Relaxed surfaces of HfTa2C2 (Immm)

Miller indices refer to the conventional cell with roughly a = 3.2 Å, b = 4.3 Å, c = 9.8 Å. A slab's termination, or an adsorbate's site, needn't be the most stable one. Unless it was free, the lattice is the bulk crystal's, which may come from another functional.

A (103) slab (12 C, 6 Hf and 12 Ta atoms), relaxed in PBEsol:
30
Lattice="4.3254 0 0 -2.1627 6.8306 0 0 0 26.6043" pbc="T T F"
C 0 0.004 7.499
C 2.163 2.284 7.499
Ta 0 2.134 7.714
Hf 2.163 4.548 7.704
Ta 2.163 0.168 7.752
Ta 0 0 9.781
C 2.163 0.055 9.903
Hf 2.163 2.334 9.922
C 2.163 4.628 9.885
Ta 0 4.734 9.968
Ta 2.163 4.567 12.035
Hf 2.163 0.11 12.164
C 2.163 2.392 12.18
C 0 4.667 12.157
Ta 0 2.507 12.28
Ta 2.163 2.322 14.324
C 2.163 0.162 14.447
C 0 2.437 14.424
Hf 0 4.719 14.44
Ta 0 0.262 14.569
Ta 2.163 0.095 16.637
C 0 0.201 16.719
Hf 0 2.495 16.682
C 0 4.774 16.701
Ta 2.163 4.829 16.823
Hf 0 0.281 18.901
Ta 2.163 2.695 18.89
Ta 0 4.661 18.853
C 0 2.546 19.105
C 2.163 4.826 19.105

A (011) slab (8 C, 4 Hf and 8 Ta atoms), relaxed in PBEsol:
20
Lattice="3.192 0 0 1.596 5.33 0 0 0 29.3672" pbc="T T F"
Ta 3.191 4.585 7.626
C 1.595 3.249 7.966
Hf 3.192 1.795 8.749
C 1.596 0.244 9.417
Ta 1.596 4.218 10.059
Ta 1.596 1.019 11.44
C 1.596 5.012 12.046
Hf 3.192 3.525 12.744
C 1.596 2.026 13.368
Ta 3.192 0.692 13.955
Ta 1.596 2.753 15.412
C 3.192 1.419 15.999
Hf 3.192 5.25 16.624
C 1.596 3.764 17.321
Ta 3.192 2.427 17.927
Ta 1.596 4.557 19.308
C 3.192 3.202 19.951
Hf 1.596 1.651 20.618
C 3.193 0.196 21.401
Ta 3.193 4.19 21.741

A (010) slab (12 C, 6 Hf and 12 Ta atoms), relaxed in PBEsol:
30
Lattice="3.192 0 0 0 9.743 0 0 0 25.8135" pbc="T T F"
C 1.596 1.704 7.389
C 1.596 8.039 7.389
Ta 0 3.072 7.6
Ta 0 6.671 7.6
Hf 0 0 7.694
Ta 1.596 1.727 9.691
C 0 3.222 9.657
Hf 1.596 4.872 9.748
C 0 6.521 9.657
Ta 1.596 8.016 9.691
C 1.596 1.622 11.836
Ta 0 3.084 11.814
Ta 0 6.659 11.814
C 1.596 8.122 11.836
Hf 0 0 11.874
Hf 1.596 4.872 13.94
Ta 1.596 1.787 13.999
C 0 3.25 13.977
C 0 6.493 13.977
Ta 1.596 7.956 13.999
Hf 0 0 16.066
Ta 0 3.145 16.122
Ta 0 6.598 16.122
C 1.596 1.65 16.157
C 1.596 8.093 16.157
Hf 1.596 4.872 18.119
Ta 1.596 1.799 18.213
Ta 1.596 7.944 18.213
C 0 3.167 18.424
C 0 6.576 18.424

A (001) slab (12 C, 6 Hf and 12 Ta atoms), relaxed in PBEsol:
30
Lattice="4.3254 0 0 0 6.384 0 0 0 29.6145" pbc="T T F"
Hf 0 6.383 7.686
C 0 1.598 9.065
C 0 4.785 9.065
Ta 2.163 1.52 9.325
Ta 2.163 4.861 9.328
Ta 0 3.191 10.505
Ta 0 0 10.697
C 2.163 3.192 10.706
C 2.163 6.383 10.79
Hf 2.163 1.605 12.372
Hf 2.163 4.778 12.377
C 2.163 0.001 14.004
C 2.163 3.191 14.003
Ta 0 0 14.147
Ta 0 3.192 14.154
Ta 2.163 1.596 15.461
Ta 2.163 4.788 15.467
C 0 1.597 15.612
C 0 4.787 15.611
Hf 0 0.01 17.238
Hf 0 3.183 17.243
C 0 4.789 18.825
C 0 1.596 18.909
Ta 2.163 4.788 18.917
Ta 2.163 1.597 19.109
Ta 0 3.268 20.289
Ta 0 6.311 20.287
C 2.163 0.003 20.549
C 2.163 3.19 20.549
Hf 2.163 4.789 21.929
